Relaxed structures from a DFT study of the 180° domain wall on (010) in polar orthorhombic (Pca21) Hf0.982Si0.018O2

They can include metastable forms and reference structures, such as a clean host or a free molecule. Learned potentials proposed many of the starting structures, and made any amorphous part.

The alloy with the wall at one place (Hf55O112Si), relaxed in r2SCAN+rVV10:
168
Lattice="5.0376 5.2414 0 -5.0376 5.2414 0 0.1572 0.0376 34.9793" pbc="T T T"
O -1.253 1.367 0.231
O -3.772 6.486 0.231
O 1.265 6.486 0.231
O -1.253 6.608 0.231
Hf 0.045 2.797 1.152
Hf -2.474 5.056 1.152
Hf 2.564 5.056 1.152
Hf 0.045 8.039 1.152
O -3.119 3.284 2.113
O 1.919 3.284 2.112
O -0.6 4.571 2.112
O -0.6 9.812 2.112
O -0.589 1.949 2.887
O -3.107 5.906 2.887
O 1.93 5.906 2.887
O -0.589 7.191 2.887
Hf 0.066 0.174 3.839
Hf 0.066 5.415 3.838
Hf -2.453 7.682 3.839
Hf 2.585 7.682 3.839
O -1.198 3.857 4.79
O -3.717 3.999 4.79
O 1.321 3.999 4.79
O -1.198 9.099 4.79
O 1.323 1.379 5.218
O -1.195 6.478 5.218
O 3.842 6.478 5.218
O 1.323 6.62 5.218
Hf 0.066 2.795 6.161
Hf -2.453 5.063 6.16
Hf 2.584 5.063 6.161
Hf 0.066 8.036 6.16
O -3.109 3.288 7.121
O 1.929 3.288 7.122
O -0.589 4.57 7.12
O -0.59 9.81 7.122
O -0.596 1.953 7.896
O -3.115 5.905 7.895
O 1.922 5.906 7.895
O -0.597 7.194 7.896
Hf 0.05 0.178 8.848
Hf 0.048 5.423 8.848
Hf -2.47 7.678 8.848
Hf 2.568 7.681 8.847
O 1.271 3.87 9.78
O -1.249 3.992 9.775
O 3.787 3.988 9.781
O 1.27 9.112 9.777
O 1.299 1.37 10.229
O -1.22 6.493 10.234
O 3.818 6.489 10.23
O 1.3 6.61 10.23
Hf 2.52 5.061 11.149
Hf -0.002 2.799 11.15
Hf -2.519 5.061 11.158
Hf 0.006 8.044 11.154
O -1.872 3.284 12.106
O 3.187 3.304 12.139
O 0.658 4.563 12.121
O 0.649 9.816 12.121
O 0.637 1.94 12.877
O -1.877 5.914 12.884
O 3.152 5.904 12.888
O 0.637 7.188 12.877
Hf -0.049 0.174 13.843
Hf -0.011 5.418 13.837
Hf -2.553 7.685 13.835
Hf 2.496 7.687 13.839
O 1.238 3.837 14.808
O -1.281 4.016 14.776
O 1.223 9.084 14.788
O 3.728 4.029 14.905
O -1.275 1.425 15.206
O -3.804 6.462 15.188
O 1.253 6.461 15.197
O -1.282 6.652 15.214
Hf -2.541 5.077 16.126
Hf 0.005 2.803 16.166
Hf 2.488 5.087 16.244
Hf -0.036 8.045 16.181
O 0.646 4.615 17.113
O 0.7 9.797 17.11
O -1.756 3.402 17.167
O 3.176 3.28 17.419
O -1.958 6.037 17.847
O 3.352 5.996 17.81
O 0.843 7.195 17.756
O 0.872 2.026 17.853
Hf -0.071 5.582 18.735
Si -2.623 7.574 18.689
Hf 0.106 0.211 18.816
Hf 2.598 7.721 18.816
O 1.661 3.616 19.697
O -1.054 4.168 19.823
O -1.28 7.049 19.826
O 1.414 9.064 19.776
O 4.082 4.334 20.029
O -3.636 6.437 20.104
O 1.253 6.416 20.127
O -1.177 1.568 20.151
Hf 0.22 2.812 21.074
Hf 2.626 5.132 21.124
Hf 0.035 8.081 21.106
Hf -2.428 5.064 21.166
O -1.633 3.361 22.128
O 0.848 4.536 22.075
O -4.136 4.526 22.166
O -1.683 8.622 22.167
O -1.586 6.033 22.708
O 0.88 1.913 22.778
O 3.379 5.972 22.811
O 0.873 7.177 22.782
Hf 0.13 0.197 23.806
Hf 0.159 5.444 23.771
Hf -2.382 7.726 23.807
Hf 2.657 7.733 23.773
O 1.395 3.871 24.755
O -1.122 4.07 24.76
O 3.916 4.055 24.787
O 1.397 9.104 24.783
O -1.123 6.662 25.14
O -1.127 1.439 25.165
O -3.646 6.488 25.164
O 1.39 6.486 25.163
Hf 0.132 2.827 26.127
Hf -2.382 5.096 26.13
Hf 2.652 5.108 26.133
Hf 0.135 8.056 26.13
O -1.691 3.34 27.114
O -4.213 4.577 27.119
O 0.824 4.583 27.112
O -1.701 8.576 27.111
O 0.823 1.962 27.833
O -1.689 5.962 27.833
O 3.343 5.959 27.839
O 0.828 7.202 27.838
Hf 0.14 0.202 28.812
Hf 0.14 5.444 28.813
Hf -2.381 7.72 28.811
Hf 2.658 7.721 28.815
O 1.399 3.883 29.773
O -1.12 4.042 29.773
O 3.918 4.041 29.773
O 1.4 9.123 29.776
O -1.123 1.419 30.19
O -3.642 6.505 30.188
O 1.396 6.506 30.19
O -1.123 6.659 30.189
Hf 0.135 2.827 31.141
Hf -2.384 5.098 31.141
Hf 2.654 5.098 31.14
Hf 0.134 8.068 31.141
O -1.725 3.323 32.102
O -4.245 4.603 32.102
O 0.793 4.603 32.102
O -1.726 8.564 32.102
O 0.802 1.985 32.873
O -1.717 5.941 32.873
O 3.32 5.941 32.873
O 0.802 7.227 32.873
Hf 0.155 0.213 33.827
Hf 0.155 5.455 33.827
Hf -2.364 7.714 33.827
Hf 2.674 7.714 33.827
O -1.067 3.905 34.756
O -3.585 4.023 34.756
O 1.452 4.023 34.756
O -1.067 9.146 34.756

The alloy with the wall at one place (Hf55O112Si), relaxed in r2SCAN+rVV10:
168
Lattice="5.0376 5.2414 0 -5.0376 5.2414 0 0.1572 0.0376 34.9793" pbc="T T T"
O -1.315 1.379 0.232
O -3.833 6.493 0.231
O 1.205 6.493 0.231
O -1.315 6.62 0.232
Hf -0.006 2.807 1.143
Hf -2.524 5.062 1.141
Hf 2.513 5.062 1.141
Hf -0.006 8.048 1.143
O 1.877 3.29 2.111
O -0.643 4.576 2.111
O 4.394 4.576 2.111
O 1.877 8.531 2.111
O -0.613 1.95 2.881
O -3.133 5.913 2.881
O 1.905 5.913 2.881
O -0.613 7.191 2.881
Hf 0.055 0.173 3.827
Hf 0.055 5.415 3.827
Hf -2.464 7.687 3.826
Hf 2.573 7.687 3.826
O -1.2 3.852 4.789
O -3.719 4.005 4.79
O 1.319 4.005 4.79
O -1.2 9.093 4.791
O 1.324 1.384 5.209
O -1.195 6.472 5.209
O 3.843 6.472 5.209
O 1.324 6.625 5.209
Hf -2.447 5.062 6.149
Hf 0.071 2.791 6.151
Hf 2.591 5.063 6.15
Hf 0.072 8.032 6.151
O -3.116 3.299 7.137
O 1.919 3.301 7.14
O -0.6 4.551 7.138
O -0.599 9.791 7.14
O -0.577 1.927 7.869
O -3.098 5.921 7.867
O 1.942 5.921 7.87
O -0.576 7.166 7.868
Hf 0.115 0.162 8.835
Hf 0.115 5.402 8.833
Hf -2.405 7.681 8.831
Hf 2.632 7.685 8.833
O -1.136 3.839 9.803
O -3.657 4.006 9.799
O 1.382 4.002 9.809
O -1.14 9.075 9.805
O -1.132 6.457 10.21
O 3.906 6.461 10.213
O -3.649 6.628 10.215
O 1.389 6.618 10.213
Hf 0.132 2.789 11.161
Hf -2.384 5.057 11.166
Hf 2.656 5.054 11.155
Hf 0.136 8.017 11.163
O -3.048 3.282 12.129
O -0.535 9.781 12.141
O 1.959 3.31 12.181
O -0.543 4.543 12.162
O -0.523 1.916 12.873
O -3.054 5.926 12.87
O 2.011 5.898 12.883
O -0.514 7.147 12.874
Hf 0.153 0.169 13.832
Hf 2.69 7.671 13.829
Hf 0.203 5.377 13.865
Hf -2.346 7.668 13.85
O -3.586 4.012 14.745
O -1.068 3.807 14.808
O -1.079 9.083 14.781
O 1.465 3.99 14.952
O -1.079 6.444 15.184
O 3.946 6.458 15.232
O -3.597 6.615 15.242
O 1.444 6.635 15.203
Hf -2.324 5.026 16.129
Hf 0.206 8.069 16.092
Hf 0.163 2.74 16.214
Hf 2.744 5.061 16.266
O -3.027 3.325 17.094
O -0.46 4.548 17.094
O -0.43 9.836 17.098
O 2.176 3.189 17.389
O -0.574 7.191 17.76
O -0.62 1.968 17.883
O 1.945 5.932 17.887
O -2.942 5.966 17.898
Si -2.111 7.328 18.392
Hf 0.006 0.263 18.93
Hf 0.099 5.349 18.867
Hf 2.518 7.726 18.889
O 1.228 9.133 19.733
O 1.2 3.952 19.831
O -1.311 4.092 19.756
O 3.794 4.159 19.803
O -1.467 6.73 19.892
O 1.145 6.646 20.198
O 3.69 6.622 20.22
O 1.129 1.304 20.301
Hf -0.012 2.853 21.134
Hf 2.462 5.093 21.118
Hf -2.605 5.151 21.116
Hf -0.105 8.128 21.111
O -1.895 3.37 22.085
O 3.14 3.363 22.105
O 0.64 4.601 22.145
O 0.641 9.825 22.111
O -1.837 6.022 22.762
O 0.622 7.253 22.837
O 0.631 2 22.877
O 3.147 5.969 22.856
Hf -0.046 0.234 23.813
Hf 2.477 2.508 23.82
Hf -0.025 5.487 23.811
Hf 2.48 7.748 23.778
O 1.241 3.91 24.785
O -1.285 4.076 24.76
O 3.753 4.063 24.775
O 1.235 9.151 24.772
O 1.235 1.278 25.187
O 1.231 6.529 25.187
O -1.296 6.691 25.171
O 3.75 6.693 25.186
Hf -0.019 2.847 26.133
Hf -2.534 5.12 26.132
Hf 2.502 5.131 26.135
Hf -0.014 8.087 26.132
O -1.843 3.363 27.116
O 3.195 3.365 27.117
O 0.674 4.608 27.119
O 0.676 9.844 27.117
O 0.684 1.992 27.846
O -1.831 5.977 27.845
O 0.686 7.234 27.849
O 3.204 5.975 27.852
Hf 0.016 0.227 28.817
Hf 0.016 5.47 28.817
Hf -2.503 7.739 28.814
Hf 2.535 7.739 28.817
O 1.289 3.906 29.777
O -1.23 4.057 29.777
O 3.809 4.057 29.777
O 1.289 9.148 29.777
O 1.283 1.282 30.195
O 1.283 6.525 30.197
O -1.237 6.68 30.196
O 3.802 6.679 30.197
Hf 0.034 2.843 31.14
Hf -2.486 5.117 31.139
Hf 2.552 5.116 31.14
Hf 0.033 8.084 31.141
O -1.817 3.342 32.104
O 3.22 3.342 32.105
O 0.703 4.614 32.105
O 0.703 9.856 32.105
O 0.721 2.002 32.875
O -1.797 5.952 32.875
O 3.241 5.952 32.876
O 0.721 7.244 32.876
Hf 0.085 0.228 33.826
Hf 0.085 5.469 33.826
Hf -2.434 7.723 33.824
Hf 2.603 7.723 33.824
O -1.128 3.913 34.754
O -3.648 4.035 34.755
O 1.39 4.035 34.755
O -1.128 9.155 34.754

The alloy with the wall at one place (Hf55O112Si), relaxed in r2SCAN+rVV10:
168
Lattice="5.0376 5.2414 0 -5.0376 5.2414 0 0.1572 0.0376 34.9793" pbc="T T T"
O 1.194 1.245 0.229
O 1.194 6.486 0.229
O -1.325 6.61 0.229
O 3.713 6.61 0.228
Hf -0.019 2.8 1.146
Hf -2.538 5.056 1.146
Hf 2.5 5.056 1.146
Hf -0.019 8.041 1.146
O 1.86 3.285 2.111
O -0.658 4.572 2.11
O 4.379 4.571 2.111
O 1.86 8.527 2.111
O -0.635 1.947 2.88
O -3.153 5.911 2.881
O 1.885 5.911 2.881
O -0.635 7.188 2.88
Hf 0.032 0.172 3.832
Hf 0.032 5.414 3.832
Hf -2.486 7.686 3.832
Hf 2.551 7.686 3.832
O -1.223 3.853 4.792
O -3.742 4.007 4.792
O 1.296 4.007 4.792
O -1.223 9.094 4.793
O 1.298 1.387 5.21
O -1.221 6.473 5.21
O 3.817 6.473 5.21
O 1.298 6.628 5.21
Hf 0.045 2.794 6.158
Hf -2.474 5.067 6.158
Hf 2.564 5.066 6.159
Hf 0.045 8.035 6.158
O 1.889 3.306 7.144
O -0.629 4.556 7.142
O 1.89 8.547 7.142
O -0.629 9.796 7.144
O -0.613 1.933 7.871
O -3.132 5.93 7.871
O 1.907 5.929 7.872
O -0.612 7.174 7.871
Hf 0.079 0.171 8.842
Hf 0.078 5.41 8.842
Hf -2.44 7.691 8.843
Hf 2.597 7.693 8.842
O -1.174 3.847 9.81
O -3.693 4.019 9.809
O 1.347 4.016 9.815
O -1.175 9.087 9.814
O 1.349 1.398 10.22
O -1.171 6.468 10.215
O 3.866 6.468 10.216
O 1.349 6.633 10.217
Hf 0.09 2.796 11.175
Hf -2.423 5.071 11.18
Hf 2.613 5.071 11.171
Hf 0.098 8.034 11.171
O -3.101 3.305 12.15
O 1.913 3.325 12.186
O -0.585 4.558 12.165
O -0.595 9.786 12.167
O -0.573 1.926 12.874
O -3.095 5.937 12.882
O 1.952 5.928 12.885
O -0.571 7.162 12.875
Hf 0.112 0.172 13.856
Hf 0.15 5.41 13.862
Hf -2.382 7.694 13.853
Hf 2.642 7.695 13.857
O -1.11 3.834 14.814
O -3.643 4.028 14.804
O -1.124 9.071 14.837
O 1.424 4.04 14.931
O 1.396 1.417 15.232
O -1.12 6.461 15.204
O 3.898 6.46 15.216
O 1.388 6.672 15.222
Hf -2.373 5.08 16.15
Hf 0.154 2.807 16.201
Hf 0.121 8.045 16.189
Hf 2.676 5.086 16.268
O -0.566 4.562 17.132
O -0.512 9.861 17.136
O -3.148 3.4 17.19
O 2.002 3.286 17.44
O -0.697 1.952 17.783
O 1.828 6.006 17.833
O -2.941 6.039 17.866
O -0.736 7.264 17.877
Si -2.272 7.586 18.704
Hf 0.218 0.336 18.76
Hf 0.044 5.453 18.841
Hf 2.59 7.729 18.84
O 3.547 3.624 19.709
O 1.442 1.809 19.843
O -1.245 3.829 19.789
O -3.814 4.164 19.837
O 1.129 4.335 20.038
O -1.232 6.442 20.148
O 3.948 6.429 20.158
O 1.341 6.803 20.178
Hf 0.142 2.85 21.122
Hf 2.59 5.122 21.14
Hf -0.044 8.056 21.095
Hf -2.428 5.052 21.189
O 4.404 4.559 22.071
O 1.856 8.573 22.122
O 1.903 3.351 22.155
O -0.688 4.548 22.165
O -0.65 1.959 22.834
O -3.225 6.005 22.768
O -0.656 7.18 22.833
O 1.876 5.946 22.86
Hf 0.02 0.212 23.795
Hf 0.046 5.448 23.833
Hf -2.48 7.717 23.831
Hf 2.558 7.721 23.798
O 3.785 4.014 24.742
O 1.268 9.159 24.749
O 1.268 3.901 24.773
O -1.25 4.015 24.77
O 1.297 1.385 25.179
O -1.218 6.519 25.203
O 3.82 6.515 25.202
O 1.301 6.648 25.203
Hf 0.003 2.823 26.129
Hf -2.513 5.088 26.131
Hf 2.527 5.094 26.131
Hf 0.015 8.078 26.127
O -1.857 3.317 27.095
O 3.185 3.32 27.085
O 0.662 4.601 27.094
O 0.663 9.842 27.092
O 0.668 1.98 27.858
O -1.858 5.938 27.864
O 3.182 5.938 27.865
O 0.661 7.227 27.862
Hf 0.016 0.209 28.819
Hf 0.014 5.45 28.815
Hf -2.502 7.715 28.814
Hf 2.532 7.714 28.819
O 1.287 3.891 29.767
O -1.232 4.032 29.768
O 3.806 4.032 29.767
O 1.286 9.134 29.768
O 1.284 1.27 30.194
O 1.283 6.51 30.195
O -1.236 6.658 30.195
O 3.804 6.656 30.195
Hf 0.031 2.828 31.139
Hf -2.487 5.099 31.139
Hf 2.55 5.098 31.139
Hf 0.03 8.069 31.139
O -1.823 3.326 32.099
O 3.214 3.326 32.099
O 0.695 4.602 32.099
O 0.695 9.844 32.098
O 0.713 1.989 32.872
O -1.806 5.939 32.872
O 3.231 5.939 32.872
O 0.713 7.231 32.873
Hf 0.075 0.216 33.825
Hf 0.076 5.457 33.825
Hf -2.443 7.713 33.826
Hf 2.594 7.713 33.825
O -1.139 3.904 34.752
O -3.658 4.026 34.752
O 1.38 4.026 34.752
O -1.139 9.145 34.752
